Relaxed surfaces of FeScRh2 (Fm-3m)

Miller indices refer to the conventional cell with roughly a = 6.2 Å. A slab's termination, or an adsorbate's site, needn't be the most stable one. Unless it was free, the lattice is the bulk crystal's, which may come from another functional.

A (110) slab (5 Fe, 10 Rh and 5 Sc atoms, net moment 20.5 μB), relaxed in r2SCAN:
20
Lattice="4.3801 0 0 0 6.1943 0 0 0 23.6601" pbc="T T F"
Sc 0 3.097 7.242
Fe 0 0 7.505
Rh 2.19 1.476 7.622
Rh 2.19 4.718 7.622
Rh 0 1.59 9.634
Fe 2.19 3.097 9.564
Rh 0 4.604 9.634
Sc 2.19 0 9.687
Fe 0 0 11.83
Rh 2.19 1.567 11.83
Sc 0 3.097 11.83
Rh 2.19 4.628 11.83
Sc 2.19 0 13.973
Rh 0 1.59 14.026
Rh 0 4.604 14.026
Fe 2.19 3.097 14.096
Rh 2.19 1.476 16.038
Rh 2.19 4.718 16.038
Fe 0 0 16.155
Sc 0 3.097 16.418

A (331) slab (16 Fe, 32 Rh and 16 Sc atoms, net moment 67.4 μB), relaxed in r2SCAN:
64
Lattice="8.7601 0 0 2.19 9.5461 0 0 0 26.2686" pbc="T T F"
Sc 4.381 2.962 7.55
Rh 2.307 1.46 8.067
Rh 6.454 1.463 8.067
Fe 2.192 9.493 8.286
Fe 6.571 9.507 8.254
Sc 2.185 6.459 8.635
Sc 6.575 6.478 8.653
Rh 4.369 8.094 8.669
Rh 8.771 8.107 8.678
Rh 4.381 4.967 9.305
Rh 8.759 4.987 9.368
Fe 2.155 3.539 9.501
Fe 6.605 3.538 9.504
Rh 8.761 2.052 9.869
Rh 4.38 2.021 10.004
Sc 2.182 0.506 10.351
Sc 6.579 0.508 10.356
Rh 2.191 8.48 10.648
Rh 6.571 8.484 10.664
Fe 4.382 7.02 10.943
Fe 8.76 6.999 10.938
Rh 2.205 5.566 11.311
Rh 6.557 5.564 11.318
Sc 4.385 4.032 11.713
Sc 8.756 4.016 11.69
Rh 2.2 2.522 12.088
Rh 6.561 2.523 12.103
Fe 8.759 1.009 12.404
Fe 4.381 0.985 12.459
Rh 4.381 9.027 12.8
Rh 8.759 9.039 12.808
Sc 2.185 7.543 13.133
Sc 6.575 7.53 13.136
Rh 4.379 6.046 13.469
Rh 8.761 6.034 13.46
Fe 2.189 4.542 13.81
Fe 6.571 4.517 13.865
Rh 4.37 3.005 14.181
Rh 8.769 3.004 14.166
Sc 2.185 1.494 14.556
Sc 6.574 1.511 14.579
Rh 2.203 9.508 14.951
Rh 6.555 9.507 14.958
Fe 4.378 8.053 15.326
Fe 8.761 8.074 15.331
Rh 2.189 6.588 15.605
Rh 6.569 6.592 15.621
Sc 4.388 5.02 15.918
Sc 8.751 5.018 15.913
Rh 2.19 3.506 16.265
Rh 6.57 3.474 16.399
Fe 4.415 1.988 16.768
Fe 8.725 1.988 16.765
Rh 6.571 0.54 16.901
Rh 2.189 0.56 16.963
Rh 4.391 6.979 17.599
Rh 8.749 6.965 17.591
Sc 2.185 8.594 17.616
Sc 6.575 8.614 17.633
Fe 2.189 5.566 18.015
Fe 6.568 5.58 17.983
Rh 4.263 4.067 18.202
Rh 8.876 4.063 18.202
Sc 2.189 2.564 18.719

A (111) slab (6 Fe, 12 Rh and 6 Sc atoms, net moment 24.8 μB), relaxed in r2SCAN:
24
Lattice="4.3801 0 0 0 7.5865 0 0 0 25.6289" pbc="T T F"
Sc 0 2.495 7.568
Rh 2.19 1.3 8.538
Rh 0 4.928 8.562
Fe 2.19 3.8 9.205
Fe 0 7.568 9.177
Rh 2.19 6.351 10.03
Rh 0 2.511 10.172
Sc 2.19 1.24 11.041
Sc 0 5.082 11.015
Rh 0 0.002 11.943
Rh 2.19 3.789 11.933
Fe 0 2.529 12.814
Fe 2.19 6.322 12.814
Rh 2.19 1.269 13.696
Rh 0 5.055 13.686
Sc 2.19 3.818 14.588
Sc 0 7.562 14.614
Rh 0 2.547 15.457
Rh 2.19 6.294 15.599
Fe 2.19 1.258 16.424
Fe 0 5.076 16.452
Rh 0 0.13 17.067
Rh 2.19 3.758 17.091
Sc 0 2.563 18.06

A (211) slab (9 Fe, 18 Rh and 9 Sc atoms, net moment 39.1 μB), relaxed in r2SCAN:
36
Lattice="4.3801 0 0 0 10.7289 0 0 0 25.0153" pbc="T T F"
Sc 2.19 9.03 7.425
Fe 2.19 3.578 7.598
Rh 2.19 0.933 7.727
Rh 2.19 6.202 7.661
Fe 0 0.055 8.648
Sc 0 5.42 8.561
Rh 0 2.739 8.701
Rh 0 8.185 8.73
Fe 2.19 7.172 9.932
Sc 2.19 1.796 10.022
Rh 2.19 4.484 9.998
Rh 2.19 9.823 9.979
Fe 0 3.592 11.216
Rh 0 6.239 11.211
Sc 0 8.934 11.22
Rh 0 0.898 11.279
Fe 2.19 0 12.508
Rh 2.19 2.694 12.528
Sc 2.19 5.364 12.508
Rh 2.19 8.035 12.487
Rh 0 9.831 13.736
Sc 0 1.795 13.795
Rh 0 4.49 13.804
Fe 0 7.137 13.799
Rh 2.19 0.905 15.036
Rh 2.19 6.245 15.018
Sc 2.19 8.933 14.993
Fe 2.19 3.557 15.084
Rh 0 2.544 16.285
Rh 0 7.99 16.314
Fe 0 10.674 16.367
Sc 0 5.309 16.454
Rh 2.19 9.796 17.288
Rh 2.19 4.527 17.354
Fe 2.19 7.151 17.417
Sc 2.19 1.699 17.59
